Relaxed crystal structures

La2NCl3 (Ibam), relaxed in PBE:
{"group": "Ibam", "cell": {"a": 6.998, "b": 13.892, "c": 6.195}, "sites": [["Cl", "4a", 0, 0, 0.25], ["Cl", "8j", 0.1803, 0.3006, 0], ["N", "4b", 0.5, 0, 0.25], ["La", "8j", 0.176, 0.5934, 0]]}

La2HSe2Cl (Ibam), relaxed in PBE:
{"group": "Ibam", "cell": {"a": 6.059, "b": 15.156, "c": 6.09}, "sites": [["Cl", "4a", 0, 0, 0.25], ["Se", "8j", 0.2485, 0.3235, 0], ["H", "4b", 0.5, 0, 0.25], ["La", "8j", 0.2282, 0.6216, 0]]}

Y2NHCl2 (Ibam), relaxed in PBE:
{"group": "Ibam", "cell": {"a": 5.474, "b": 13.367, "c": 5.693}, "sites": [["H", "4a", 0, 0, 0.25], ["Cl", "8j", 0.2876, 0.3158, 0], ["N", "4b", 0.5, 0, 0.25], ["Y", "8j", 0.218, 0.5876, 0]]}

LiLa2NTe2 (Ibam), relaxed in PBE:
{"group": "Ibam", "cell": {"a": 9.71, "b": 12.066, "c": 6.111}, "sites": [["Li", "4a", 0, 0, 0.25], ["Te", "8j", 0.3244, 0.3694, 0], ["N", "4b", 0.5, 0, 0.25], ["La", "8j", 0.142, 0.5955, 0]]}

La2CuNSe2 (Ibam), relaxed in PBE:
{"group": "Ibam", "cell": {"a": 8.64, "b": 11.481, "c": 5.958}, "sites": [["Cu", "4a", 0, 0, 0.25], ["Se", "8j", 0.3434, 0.3705, 0], ["N", "4b", 0.5, 0, 0.25], ["La", "8j", 0.1629, 0.5986, 0]]}

Na2LiCuTe2 (Ibam), relaxed in PBE:
{"group": "Ibam", "cell": {"a": 6.31, "b": 14.46, "c": 6.32}, "sites": [["Li", "4a", 0, 0, 0.25], ["Na", "8j", 0.2433, 0.3332, 0], ["Cu", "4b", 0.5, 0, 0.25], ["Te", "8j", 0.2446, 0.6112, 0]]}

K2LiCuTe2 (Ibam), relaxed in PBE:
{"group": "Ibam", "cell": {"a": 6.688, "b": 15.492, "c": 6.725}, "sites": [["Li", "4a", 0, 0, 0.25], ["K", "8j", 0.2494, 0.3345, 0], ["Cu", "4b", 0.5, 0, 0.25], ["Te", "8j", 0.2385, 0.5959, 0]]}

Na2LiCuSe2 (Ibam), relaxed in PBE:
{"group": "Ibam", "cell": {"a": 5.882, "b": 13.744, "c": 5.849}, "sites": [["Li", "4a", 0, 0, 0.25], ["Na", "8j", 0.2407, 0.3286, 0], ["Cu", "4b", 0.5, 0, 0.25], ["Se", "8j", 0.249, 0.6104, 0]]}

Rb2KNaO2 (Ibam), relaxed in PBE:
{"group": "Ibam", "cell": {"a": 6.463, "b": 13.112, "c": 6.13}, "sites": [["K", "4a", 0, 0, 0.25], ["Rb", "8j", 0.1881, 0.3116, 0], ["Na", "4b", 0.5, 0, 0.25], ["O", "8j", 0.215, 0.6029, 0]]}

Rb3NaO2 (Ibam), relaxed in PBE:
{"group": "Ibam", "cell": {"a": 6.729, "b": 13.059, "c": 6.323}, "sites": [["Rb", "4a", 0, 0, 0.25], ["Rb", "8j", 0.1736, 0.3087, 0], ["Na", "4b", 0.5, 0, 0.25], ["O", "8j", 0.2046, 0.6041, 0]]}

K3NaO2 (Ibam), relaxed in PBE:
{"group": "Ibam", "cell": {"a": 6.433, "b": 12.595, "c": 5.994}, "sites": [["K", "4a", 0, 0, 0.25], ["K", "8j", 0.1718, 0.3064, 0], ["Na", "4b", 0.5, 0, 0.25], ["O", "8j", 0.2126, 0.6075, 0]]}

Na2LiCuS2 (Ibam), relaxed in PBE:
{"group": "Ibam", "cell": {"a": 5.628, "b": 13.203, "c": 5.589}, "sites": [["Li", "4a", 0, 0, 0.25], ["Na", "8j", 0.2438, 0.3262, 0], ["Cu", "4b", 0.5, 0, 0.25], ["S", "8j", 0.2489, 0.6088, 0]]}
